Relaxed structures: amorphous SiO2/HfO2 with an oxide layer of 75% Mo and 25% Ac

Each slab has the added oxide between SiO2 below and HfO2 above. Learned potentials melted, quenched and relaxed it. DFT then relaxed only its middle, for up to 12 steps.

A slab (Ac2Hf24Mo6O117Si24), relaxed in r2SCAN:
173
Lattice="10.5 0 0 0 10.5 0 0 0 30" pbc="T T F"
O 10.41 6.859 5.041
O 7.79 6.24 5.051
O 4.939 6.402 5.103
O 6.233 4.165 5.276
O 9.533 4.225 5.382
O 2.525 7.428 5.426
O 0.733 9.463 5.413
O 2.498 0.951 5.591
Si 6.339 5.727 5.606
Si 9.263 5.832 5.634
O 10.414 1.648 5.698
O 7.831 2.153 5.673
O 5.089 1.95 5.835
Si 0.988 7.881 5.762
Si 1.001 0.464 6.039
Si 6.422 2.822 6.144
Si 9.294 2.764 6.107
Si 3.802 6.824 6.218
Si 3.625 1.691 6.503
O 2.949 3.075 6.99
O 6.349 5.993 7.213
O 4.55 7.909 7.183
O 3.467 5.588 7.252
O 9.305 6.053 7.258
O 0.857 7.606 7.364
O 0.977 0.293 7.645
O 1.061 4.887 7.601
O 3.947 0.714 7.736
O 9.174 3.035 7.731
O 6.599 3.22 7.731
O 7.126 8.416 7.688
Si 2.572 4.368 7.864
Si 5.906 7.375 7.918
Si 0.24 6.236 7.994
O 9.079 9.995 8.377
O 6.504 0.295 8.481
Si 7.905 3.385 8.708
Si 7.565 9.588 8.707
Si 0.098 10.337 8.906
Si 4.988 0.74 9.027
O 2.794 4.463 9.495
O 7.771 4.784 9.517
O 0.052 6.466 9.537
O 5.602 7.149 9.477
O 0.868 9.085 9.591
O 4.988 2.143 9.766
O 8.253 2.362 9.941
O 0.038 1.036 9.984
O 7.383 8.952 10.224
O 4.523 10.148 10.229
Si 0.789 7.662 10.329
O 2.26 7.011 10.673
Si 6.454 7.696 10.728
Si 9.441 1.808 10.889
Si 2.584 5.382 10.85
Si 7.757 5.022 11.156
O 7.264 6.546 11.433
O 10.294 7.835 11.556
O 1.354 4.787 11.701
O 9.271 5.124 11.677
O 8.659 0.781 11.846
O 3.846 5.275 11.834
Si 4.808 9.741 11.773
O 10.227 2.778 11.922
Ac 4.773 2.955 11.908
O 6.862 3.975 11.946
O 5.392 8.224 11.853
Si 10.459 4.33 12.378
O 5.896 0.188 12.515
O 0.879 9.954 12.595
O 2.788 1.551 12.662
O 3.443 9.518 12.715
Si 10.463 8.629 12.925
Si 2.27 0.138 13.077
Hf 7.797 0.088 13.355
O 8.988 9.016 13.429
Ac 3.285 6.968 13.87
O 0.756 7.603 13.905
O 0.02 4.698 13.95
O 9.545 0.926 14.601
O 6.898 1.484 14.662
O 5.657 7.171 14.747
O 1.883 0.153 14.76
O 8.381 6.699 14.822
O 4.266 4.52 14.956
Hf 10.365 6.277 15.292
O 7.232 9.483 15.3
O 4.744 10.195 15.42
Mo 7.103 7.685 15.508
Mo 0.481 0.977 15.557
O 1.041 2.64 15.716
O 1.865 5.832 15.876
O 3.081 8.201 15.857
Mo 5.933 0.739 15.96
O 4.916 2.171 16.404
Mo 4.873 4.086 16.506
O 6.63 4.468 16.501
O 0.126 7.798 16.559
Hf 1.409 4.189 17
O 10.086 5.106 17.04
O 0.104 0.432 17.191
O 7.029 7.264 17.236
Hf 1.968 7.632 17.26
O 6.832 0.403 17.57
O 3.327 3.825 17.633
O 4.825 5.654 17.613
Hf 6.82 5.556 18.372
O 1.647 5.782 18.587
O 5.948 3.286 18.699
O 0.751 3.402 18.73
O 8.375 3.995 18.768
O 1.177 8.938 18.812
O 5.47 9.179 18.926
O 3.353 7.57 18.975
O 8.54 9.273 19.108
Hf 10.406 10.429 19.232
Hf 10.146 5.182 19.262
Mo 6.851 10.178 19.333
Hf 3.596 5.438 19.376
O 8.349 6.381 19.431
O 8.563 1.329 19.527
Mo 7.347 2.782 19.685
O 5.606 6.158 19.886
O 1.179 1.03 20.122
O 6.184 1.054 20.212
O 0.05 6.789 20.51
Hf 1.455 2.886 20.592
O 3.139 3.918 20.649
Hf 1.807 7.955 20.551
Hf 4.821 7.958 20.582
Hf 8.838 7.907 20.657
O 7.022 3.78 21.049
O 10.41 4.111 20.997
O 6.862 8.932 20.966
O 10.334 9.286 21.02
O 3.272 6.56 21.09
O 3.328 9.235 21.083
O 1.596 2.773 22.71
O 5.094 2.772 22.71
O 8.595 2.772 22.712
O 1.593 8.023 22.712
O 5.095 8.023 22.714
O 8.595 8.023 22.714
O 1.596 0.048 22.906
O 5.097 0.047 22.906
O 8.594 0.046 22.911
O 1.598 5.298 22.904
O 5.094 5.297 22.907
O 8.596 5.296 22.91
Hf 3.346 4.183 23.195
Hf 6.844 4.184 23.195
Hf 10.346 4.184 23.195
Hf 3.345 9.435 23.195
Hf 6.845 9.433 23.2
Hf 10.346 9.433 23.198
Hf 1.597 1.52 24.293
Hf 5.096 1.518 24.294
Hf 8.595 1.519 24.295
Hf 1.597 6.768 24.294
Hf 5.095 6.768 24.296
Hf 8.596 6.768 24.296
O 3.347 0.371 24.72
O 6.844 0.371 24.725
O 10.346 0.371 24.721
O 3.345 2.812 24.667
O 6.841 2.81 24.666
O 10.346 2.81 24.665
O 3.346 5.621 24.722
O 6.844 5.622 24.72
O 10.348 5.619 24.719
O 3.341 8.062 24.665
O 6.845 8.061 24.671
O 10.346 8.058 24.668

A slab (Ac2Hf24Mo6O117Si24), relaxed in r2SCAN:
173
Lattice="10.5 0 0 0 10.5 0 0 0 30" pbc="T T F"
O 7.074 5.351 5.024
O 8.519 3.264 5.095
O 4.987 6.878 5.184
O 9.658 9.838 5.216
O 0.181 1.954 5.364
O 0.359 4.674 5.376
O 10.15 7.222 5.387
O 5.812 2.971 5.463
O 3.707 4.437 5.499
O 2.232 6.563 5.454
O 7.643 7.976 5.465
Si 7.146 3.866 5.693
Si 6.57 6.749 5.675
Si 9.993 3.36 5.787
Si 3.713 6.039 5.847
Si 9.18 8.419 5.892
Si 0.029 0.477 6.015
Si 0.732 6.16 5.956
O 3.584 1.677 6.107
Si 4.358 3.107 6.196
O 1.559 10.446 6.224
Si 2.772 0.63 7.066
O 7.267 3.893 7.317
O 6.54 6.491 7.263
O 9.819 3.483 7.398
O 9.779 0.637 7.46
O 3.912 6.239 7.451
O 9.44 8.628 7.511
O 0.684 6.24 7.586
O 3.672 9.899 7.667
O 4.418 3.445 7.767
O 2.139 1.494 8.294
Si 8.556 4.02 8.272
Si 5.299 6.483 8.275
Si 9.726 9.904 8.536
O 8.817 5.601 8.595
Si 10.281 6.224 8.928
O 5.246 7.963 8.874
Si 4.25 9.229 8.992
Si 4.401 3.901 9.316
O 5.349 5.268 9.372
O 0.577 10.183 9.43
O 8.466 10.05 9.544
Si 1.405 1.09 9.692
O 8.507 3.179 9.652
O 9.907 7.528 9.848
O 2.937 8.733 9.793
O 2.932 4.329 9.852
O 5.124 10.274 9.85
O 0.66 5.373 9.975
O 0.384 2.243 10.201
O 4.731 2.651 10.286
O 2.597 1.008 10.774
Si 2.044 5.253 10.804
Si 9.454 2.628 10.862
O 2.915 6.568 11.177
Si 8.4 10.246 11.166
O 7.646 7 11.334
Si 9.222 7.5 11.335
Si 3.084 8.168 11.299
Si 3.825 1.892 11.448
Si 5.366 10.012 11.441
O 8.846 1.263 11.515
O 6.728 4.229 11.457
O 6.932 9.927 11.738
O 4.568 8.622 11.84
O 9.297 9.039 11.818
O 9.612 3.764 12.03
O 4.756 0.783 12.195
O 1.912 8.801 12.203
O 1.5 4.752 12.265
Mo 6.774 5.652 12.338
O 9.956 6.45 12.326
O 3.266 2.871 12.543
Si 10.446 4.96 12.781
O 5.227 5.774 13.307
O 7.718 5.26 13.754
Mo 1.405 9.15 13.985
O 0.033 10.118 14.124
O 5.69 3.223 14.19
O 0.139 4.829 14.38
Ac 2.39 3.408 14.579
O 1.024 7.486 14.67
O 2.692 9.882 14.829
Mo 5.864 4.695 14.978
O 0.792 1.685 15.334
O 6.123 6.749 15.715
O 4.405 4.568 16.059
Hf 0.406 6.238 16.076
O 3.555 1.724 16.179
O 7.093 4.382 16.209
O 8.725 1.469 16.356
O 2.053 5.297 16.572
O 8.884 6.178 16.554
Mo 10.384 1.605 16.838
Mo 7.27 6.755 17.061
O 0.36 3.328 17.348
O 0.351 7.754 17.38
O 7.431 8.431 17.541
O 0.539 0.129 17.694
Mo 3.64 0.868 17.688
O 3.238 9.617 17.843
Ac 7.266 2.767 18.016
Hf 3.489 4.846 17.993
O 5.286 0.998 18.243
O 6.627 6.066 18.593
O 2.501 1.708 18.8
O 9.434 2.025 18.881
O 4.977 3.721 18.929
Hf 0.074 8.919 18.889
O 3.789 6.465 18.983
O 8.83 10.099 19.083
O 8.884 4.617 19.206
O 1.963 4.572 19.273
Hf 0.094 3.675 19.398
O 5.465 8.375 19.585
O 9.204 7.598 19.665
Hf 3.514 8.656 19.688
Hf 7.421 8.785 19.748
O 1.582 7.835 19.842
O 7.106 2.145 20.4
Hf 8.982 0.96 20.622
Hf 8.691 5.943 20.683
Hf 2.187 6.074 20.707
Hf 5.408 6.431 20.668
Hf 2.027 1.234 20.835
Hf 5.363 3.091 20.842
O 0.318 2.397 20.927
O 3.288 10.114 20.945
O 0.268 10.27 20.934
O 0.191 5.249 21.065
O 7.189 7.303 21.12
O 3.65 2.261 21.177
O 6.865 4.801 21.153
O 3.954 4.89 21.196
O 7.457 10.105 21.203
O 3.712 7.41 21.291
O 1.946 0.889 22.821
O 5.451 0.885 22.821
O 8.949 0.888 22.824
O 1.946 6.14 22.823
O 5.451 6.136 22.818
O 8.952 6.137 22.818
O 1.949 3.61 23.017
O 5.449 3.608 23.011
O 8.95 3.609 23.02
O 1.948 8.861 23.02
O 5.45 8.858 23.014
O 8.948 8.86 23.015
Hf 0.2 4.725 23.306
Hf 3.7 4.724 23.302
Hf 7.2 4.723 23.301
Hf 0.198 9.975 23.307
Hf 3.7 9.973 23.303
Hf 7.199 9.975 23.305
Hf 1.949 2.137 24.407
Hf 5.449 2.138 24.404
Hf 8.949 2.137 24.41
Hf 1.948 7.388 24.408
Hf 5.45 7.386 24.404
Hf 8.948 7.387 24.404
O 0.199 0.843 24.781
O 3.699 0.841 24.776
O 7.2 0.843 24.78
O 0.2 3.285 24.834
O 3.7 3.283 24.829
O 7.196 3.285 24.831
O 0.197 6.092 24.781
O 3.701 6.09 24.776
O 7.2 6.092 24.774
O 0.196 8.535 24.832
O 3.7 8.532 24.83
O 7.198 8.534 24.831

A slab (Ac2Hf24Mo6O117Si24), relaxed in r2SCAN:
173
Lattice="10.5 0 0 0 10.5 0 0 0 30" pbc="T T F"
O 1.726 0.815 5.022
O 8.563 4.352 5.075
O 9.904 9.843 5.143
O 4.494 1.259 5.221
O 8.873 7.211 5.155
O 7.326 1.817 5.346
O 9.898 2.016 5.38
O 2.766 3.223 5.403
O 5.592 3.574 5.627
Si 0.227 0.651 5.684
Si 2.967 1.622 5.714
Si 8.208 5.837 5.731
O 6.58 5.995 5.684
Si 8.563 2.838 5.761
Si 5.797 2.002 5.889
O 1.761 5.754 5.908
Si 9.53 8.482 5.971
Si 2.728 4.519 6.357
Si 5.654 4.928 6.492
O 0.451 7.987 6.525
O 4.114 5.325 6.618
Si 1.43 6.865 7.059
O 8.553 8.902 7.184
O 0.432 0.506 7.3
O 2.876 1.287 7.308
O 8.64 5.703 7.302
O 8.455 3.114 7.375
O 5.712 1.647 7.46
O 2.737 7.598 7.689
O 2.188 3.916 7.772
O 6.353 4.644 7.939
Si 7.969 4.474 8.149
Si 1.719 0.686 8.283
O 0.811 6.047 8.311
O 6.681 10.021 8.602
Si 8.082 9.222 8.681
Si 5.922 0.943 8.919
O 2.279 9.827 8.892
Si 1.691 4.846 8.999
Si 2.856 8.366 9.101
O 9.197 10.27 9.289
O 1.023 1.415 9.516
O 4.4 8.343 9.611
O 8.357 4.583 9.683
O 8.001 7.932 9.657
O 6.901 1.881 9.802
O 2.999 5.403 9.817
O 4.596 0.824 9.89
Si 10.15 0.79 10.112
O 0.802 4.112 10.108
O 2.003 7.699 10.336
O 9.362 2.137 10.488
Si 7.865 1.998 11.078
Si 2.692 6.408 11.073
Si 7.64 7.735 11.23
Si 4.673 8.346 11.227
Si 8.256 4.787 11.279
O 0.072 10.395 11.411
Si 4.18 0.748 11.515
O 7.477 6.165 11.582
O 6.237 8.428 11.558
Si 0.682 4.411 11.699
O 4.025 6.962 11.806
O 2.697 1.33 11.873
O 7.535 3.429 11.869
O 4.013 9.657 11.867
O 9.691 4.952 11.972
O 1.713 5.622 12.084
O 7.99 0.811 12.157
O 8.724 8.497 12.174
O 5.263 1.449 12.451
O 0.945 3.106 12.564
Mo 9.79 9.808 12.988
Si 1.753 1.813 13.103
O 0.671 0.782 13.756
O 0.335 8.72 13.785
Ac 6.848 1.557 14.107
O 2.703 2.339 14.333
O 8.851 10.349 14.457
O 9.418 3.109 14.67
O 3.682 7.1 14.895
O 1.864 4.995 15.109
O 2.789 10.145 15.455
O 5.54 10.489 15.684
O 4.863 3.378 15.88
Mo 2.543 6.45 15.947
Hf 2.751 3.31 15.974
Ac 0.292 10.067 16.123
O 7.418 3.099 16.183
O 1.329 7.659 16.328
Mo 9.636 3.134 16.354
O 0.915 2.686 16.55
Mo 4.075 10.273 16.587
O 9.085 1.518 17.069
Mo 6.105 3.823 17.116
O 9.332 4.763 17.055
O 6.324 5.484 17.073
O 3.498 1.521 17.157
O 3.297 5.176 17.185
O 3.907 8.586 17.25
O 9.05 8.646 17.482
O 10.422 0.055 18.734
O 4.955 3.381 18.688
O 7.45 3.419 18.778
O 4.988 10.417 18.76
O 10.037 3.233 19.005
O 10.035 6.76 18.984
O 7.624 6.917 18.978
O 2.504 10.287 19.006
O 2.433 3.308 19.073
O 4.834 6.793 19.063
O 2.336 6.852 19.051
O 7.835 10.14 19.14
Hf 9.031 1.431 19.213
Hf 8.974 5.008 19.174
Mo 8.805 8.36 19.152
Hf 3.633 1.563 19.257
Hf 3.58 5.141 19.277
Hf 3.669 8.508 19.301
Hf 1.039 10.335 20.424
Hf 6.27 10.333 20.438
Hf 0.972 3.269 20.495
Hf 6.267 3.327 20.474
Hf 0.954 6.804 20.485
Hf 6.216 6.799 20.514
O 10.214 8.63 20.454
O 5.106 1.619 20.658
O 5.082 4.973 20.725
O 10.358 5.019 20.689
O 5.102 8.645 20.73
O 10.346 1.507 20.796
O 7.628 1.605 20.844
O 2.368 1.525 20.918
O 2.34 5.1 20.938
O 7.639 5.053 20.856
O 7.598 8.484 20.919
O 2.277 8.562 20.94
O 1.208 3.307 22.59
O 6.458 3.307 22.596
O 1.206 6.809 22.591
O 6.456 6.81 22.596
O 1.206 10.307 22.591
O 6.455 10.308 22.597
O 3.737 3.308 22.79
O 8.985 3.309 22.794
O 3.735 6.808 22.79
O 8.983 6.811 22.794
O 3.734 10.308 22.791
O 8.983 10.309 22.794
Hf 2.623 1.558 23.074
Hf 7.872 1.559 23.082
Hf 2.624 5.056 23.075
Hf 7.874 5.059 23.08
Hf 2.622 8.558 23.075
Hf 7.87 8.559 23.084
Hf 5.209 3.307 24.18
Hf 10.461 3.308 24.178
Hf 5.207 6.807 24.181
Hf 10.459 6.809 24.178
Hf 5.206 10.308 24.181
Hf 10.459 10.308 24.178
O 1.254 1.559 24.546
O 1.255 5.056 24.546
O 1.254 8.559 24.549
O 4.061 1.559 24.604
O 6.503 1.558 24.553
O 9.314 1.559 24.607
O 4.063 5.058 24.605
O 6.503 5.057 24.551
O 9.315 5.061 24.606
O 4.061 8.558 24.602
O 6.502 8.558 24.556
O 9.314 8.56 24.607

A slab (Ac2Hf24Mo6O117Si24), relaxed in r2SCAN:
173
Lattice="10.5 0 0 0 10.5 0 0 0 30" pbc="T T F"
O 9.453 1.031 5.068
O 2.692 1.472 5.08
O 0.976 9.902 5.06
O 3.265 4.152 5.303
O 4.354 6.725 5.326
O 9.105 8.671 5.267
O 3.424 9.337 5.253
O 8.498 3.562 5.449
Si 9.963 10.041 5.579
O 0.69 3.065 5.698
O 5.934 4.643 5.738
Si 2.359 10.477 5.675
Si 2.338 2.895 5.83
O 8.193 6.123 5.793
Si 9.647 2.476 5.863
Si 4.397 5.188 5.941
Si 4.208 8.184 6.073
Si 7.524 4.675 6.178
Si 8.807 7.499 6.4
O 5.645 8.907 6.352
O 9.979 10.101 7.202
O 2.252 0.192 7.307
O 10.143 7.243 7.263
O 9.347 2.107 7.426
O 2.799 2.696 7.387
O 3.351 7.867 7.426
O 3.961 5.355 7.509
O 7.769 8.031 7.507
Si 6.704 9.219 7.537
O 7.481 0.161 7.553
O 7.533 4.379 7.764
Si 9.003 0.622 7.983
Si 2.952 1.328 8.252
Si 3.072 6.487 8.262
O 1.5 6.109 8.395
O 4.458 0.77 8.515
Si 0.253 7.066 8.739
O 6.064 9.262 9.029
Si 7.435 4.25 9.388
O 9.352 0.527 9.531
O 2.063 1.423 9.612
O 0.857 8.339 9.566
O 9.667 6.409 9.747
O 3.637 6.725 9.745
Si 5.048 10.327 9.697
O 8.941 3.761 9.803
O 6.466 3.106 10.031
O 6.807 5.597 10.055
O 3.856 3.098 10.223
O 3.962 9.367 10.368
O 1.173 3.713 10.544
Si 2.365 2.606 10.695
O 5.518 0.9 10.819
Si 5.241 2.523 10.902
Si 10.086 3.656 10.94
Si 3.874 7.838 10.89
Si 9.838 0.577 11.043
Si 1.024 8.538 11.19
Si 9.446 6.484 11.376
O 0.562 10.099 11.437
Si 6.544 6.304 11.523
O 9.987 2.122 11.565
O 5.274 7.339 11.56
O 7.981 7.052 11.745
O 2.473 8.016 11.723
O 8.479 0.081 11.85
O 9.752 4.943 11.899
O 10.479 7.569 11.954
O 2.514 2.014 12.193
O 4.979 2.804 12.494
O 6.407 5.247 12.724
Mo 8.124 0.96 13.422
Si 3.673 2.221 13.352
O 7.615 2.649 13.376
O 4.142 0.943 14.165
O 6.932 10.494 14.214
O 9.615 0.877 14.287
O 3.034 3.327 14.378
Hf 7.229 4.521 14.375
O 8.713 5.741 14.536
O 1.716 9.764 14.66
O 0.711 7.053 14.787
O 4.346 8.532 14.829
Hf 5.131 10.139 15.372
O 1.107 1.835 15.532
Mo 0.58 0.104 15.61
O 0.346 4.497 15.552
Mo 10.142 6.097 15.723
O 9.745 9.273 15.762
O 6.183 5.173 15.853
O 8.144 3.293 16.023
Mo 2.226 3.523 16.093
O 2.754 5.15 16.303
Ac 2.705 7.81 16.318
O 5.946 1.674 16.406
O 6.591 9.237 16.657
O 8.484 7.041 16.767
O 8.653 0.699 16.994
O 3.454 2.631 17.01
Mo 7.516 2.053 17.11
O 4.086 10.069 17.14
Hf 6.638 6.365 17.346
Hf 8.45 9.074 17.294
O 1.161 10.235 17.275
O 0.41 6.516 17.383
O 4.875 7.278 17.494
O 1.039 3.316 17.66
Hf 4.05 1.26 18.5
Hf 5.319 8.973 18.585
O 6.112 0.503 18.735
O 7.648 2.608 18.808
O 6.954 5.284 18.936
O 7.196 8.178 18.87
O 1.687 8.327 19.045
O 2.157 1.525 19.084
O 2.151 5.003 19.175
O 9.437 9.483 19.163
Hf 0.781 10.457 19.33
Hf 0.814 6.459 19.44
Mo 0.903 3.156 19.494
O 10.268 1.76 19.721
O 3.935 10.076 19.698
O 10.058 4.474 19.777
O 4.848 2.5 19.886
O 4.556 7.58 20.047
O 9.522 6.898 20.314
Hf 6.623 1.646 20.356
Ac 4.153 5.03 20.493
Hf 8.189 5.158 20.537
Hf 8.22 8.489 20.626
Hf 2.965 8.57 20.691
O 1.815 3.315 21.02
O 7.108 3.496 21.145
O 1.958 6.808 21.131
O 1.54 10.09 21.087
O 7.145 10.252 21.082
O 7.141 6.799 21.179
O 3.13 1.57 22.771
O 8.38 1.569 22.772
O 3.129 5.064 22.769
O 8.379 5.066 22.774
O 3.128 8.569 22.766
O 8.377 8.567 22.771
O 0.602 1.573 22.967
O 5.851 1.565 22.96
O 0.6 5.068 22.965
O 5.851 5.062 22.965
O 0.6 8.569 22.967
O 5.85 8.563 22.963
Hf 1.719 3.32 23.255
Hf 6.969 3.314 23.253
Hf 1.714 6.818 23.25
Hf 6.965 6.814 23.254
Hf 1.716 10.32 23.253
Hf 6.967 10.315 23.253
Hf 4.384 1.564 24.354
Hf 9.632 1.569 24.358
Hf 4.38 5.061 24.355
Hf 9.632 5.066 24.358
Hf 4.378 8.563 24.352
Hf 9.629 8.567 24.357
O 3.088 3.318 24.73
O 8.338 3.317 24.73
O 3.084 6.819 24.722
O 8.334 6.82 24.729
O 3.086 10.315 24.726
O 8.335 10.318 24.729
O 0.28 3.32 24.783
O 5.53 3.31 24.779
O 0.276 6.816 24.779
O 5.525 6.812 24.778
O 0.277 10.319 24.778
O 5.528 10.314 24.776

A slab (Ac2Hf24Mo6O117Si24), relaxed in r2SCAN:
173
Lattice="10.5 0 0 0 10.5 0 0 0 31" pbc="T T F"
O 9.097 1.572 5.436
O 8.231 4.339 5.525
O 7.171 6.848 5.527
O 8.261 9.441 5.582
O 0.413 10.182 5.826
Si 9.341 0.075 6.088
Si 8.939 3.014 6.228
O 5.529 4.785 6.197
Si 7.1 5.345 6.207
Si 7.196 8.347 6.214
O 5.653 8.899 6.232
O 3.192 10.084 6.177
O 5.599 0.946 6.411
O 2.897 3.779 6.65
O 10.487 3.394 6.739
Si 4.717 10.113 6.797
Si 1.708 10.411 6.809
O 1.726 1.472 7.248
O 7.702 2.66 7.252
Si 1.526 3.075 7.313
Si 4.393 4.19 7.255
Si 6.295 1.896 7.549
O 9.164 0.213 7.705
O 7.702 8.119 7.744
O 7.541 5.536 7.766
O 5.116 2.912 7.951
O 1.435 9.415 8.066
O 4.487 10.1 8.406
O 4.138 5.215 8.488
O 6.744 0.899 8.74
Si 7.386 6.855 8.71
O 1.603 3.578 8.846
Si 8.28 0.438 9.026
O 5.848 6.997 9.209
Si 1.481 9.313 9.681
Si 4.9 5.737 9.793
O 8.828 1.635 9.977
O 8.317 6.773 10.014
O 8.148 9.618 9.962
Si 4.312 10.015 10.001
Si 2.344 4.326 10.203
O 3 9.102 10.213
O 0.82 0.173 10.307
O 5.997 4.704 10.426
O 0.713 8.055 10.355
O 3.458 5.63 10.609
O 4.073 0.906 10.749
O 5.586 9.372 10.706
O 3.108 3.156 10.979
O 1.077 4.824 11.076
Si 7.083 9.603 11.212
Si 8.426 1.682 11.557
Si 8.207 6.987 11.629
Si 6.74 4.393 11.845
Si 0.644 0.443 11.92
Si 3.354 1.83 11.857
O 7.683 3.088 11.862
O 7.332 0.525 11.951
Si 0.528 7.949 11.982
O 7.362 8.284 12.072
O 9.833 1.335 12.295
O 7.593 5.668 12.29
O 9.641 7.206 12.25
O 1.952 1.236 12.414
Si 1.203 5.277 12.634
O 0.605 9.451 12.587
O 1.512 6.878 12.711
O 5.517 4.308 12.918
O 4.28 2.07 13.167
O 10.386 4.612 13.323
O 2.523 4.605 13.354
Mo 4.22 5.017 13.995
O 4.63 6.683 14.016
O 4.981 10.141 14.532
Mo 4.834 1.356 14.877
Mo 10.085 4.069 15.129
O 8.581 3.081 15.214
O 0.802 2.958 15.406
O 4.544 4.239 15.469
O 10.246 8.868 15.595
O 6.294 1.975 15.657
O 0.265 5.683 15.761
O 8.02 5.958 15.855
O 3.566 1.615 15.98
Ac 4.454 8.259 16.036
O 2.851 6.31 16.095
O 2.387 9.473 16.218
O 7.428 8.479 16.252
O 8.246 0.523 16.787
Si 1.493 5.939 16.858
Mo 0.78 9.229 16.904
Hf 7.877 2.497 17.264
O 6.58 4.091 17.286
O 5.689 10.244 17.338
O 0.271 0.351 17.402
O 9.207 4.096 17.445
Mo 7.373 5.742 17.4
O 5.856 6.785 17.375
Mo 7.426 9.624 17.494
O 0.835 7.288 17.606
O 1.54 4.547 17.703
Ac 4.176 4.021 18.126
O 8.495 6.353 18.717
O 8.957 9.243 18.776
O 6.602 1.835 18.903
O 9.115 2.029 18.926
O 3.817 1.845 19.04
O 3.412 6.151 19.025
Hf 10.485 3.79 19.126
O 3.931 9.066 19.133
O 6.515 8.997 19.226
O 1.027 9.192 19.182
O 1.144 2.121 19.258
O 6.101 5.559 19.434
Hf 5.038 0.362 19.453
Hf 10.408 0.484 19.494
Hf 10.298 7.479 19.551
O 0.521 5.673 19.697
Hf 4.969 7.303 19.668
O 8.833 4.023 20.388
O 3.495 3.973 20.541
Hf 7.673 2.209 20.648
Hf 2.566 2.179 20.735
Hf 2.342 5.636 20.74
Hf 7.558 5.565 20.763
Hf 2.53 9.146 20.753
Hf 7.767 9.166 20.821
O 8.884 0.393 20.873
O 8.872 7.477 20.945
O 3.66 0.338 21.011
O 6.334 0.413 21.12
O 1.118 0.359 21.167
O 1.087 3.795 21.191
O 3.624 7.395 21.159
O 6.343 7.426 21.229
O 1.087 7.561 21.17
O 6.504 3.79 21.272
O 2.26 2.138 22.853
O 7.512 2.146 22.859
O 2.263 5.642 22.854
O 7.513 5.636 22.859
O 2.262 9.14 22.858
O 7.512 9.14 22.858
O 4.984 2.141 23.049
O 10.233 2.14 23.048
O 4.985 5.639 23.052
O 10.235 5.641 23.05
O 4.986 9.139 23.053
O 10.233 9.141 23.052
Hf 0.85 0.39 23.338
Hf 6.099 0.392 23.34
Hf 0.849 3.891 23.335
Hf 6.102 3.89 23.345
Hf 0.85 7.391 23.34
Hf 6.099 7.389 23.342
Hf 3.513 2.139 24.438
Hf 8.765 2.14 24.443
Hf 3.513 5.638 24.441
Hf 8.765 5.639 24.444
Hf 3.514 9.139 24.442
Hf 8.764 9.14 24.442
O 2.219 0.394 24.813
O 7.469 0.394 24.813
O 2.219 3.891 24.808
O 7.47 3.893 24.822
O 2.219 7.391 24.815
O 7.47 7.391 24.815
O 4.66 0.389 24.864
O 9.911 0.39 24.866
O 4.66 3.888 24.867
O 9.913 3.889 24.863
O 4.66 7.388 24.866
O 9.911 7.39 24.866
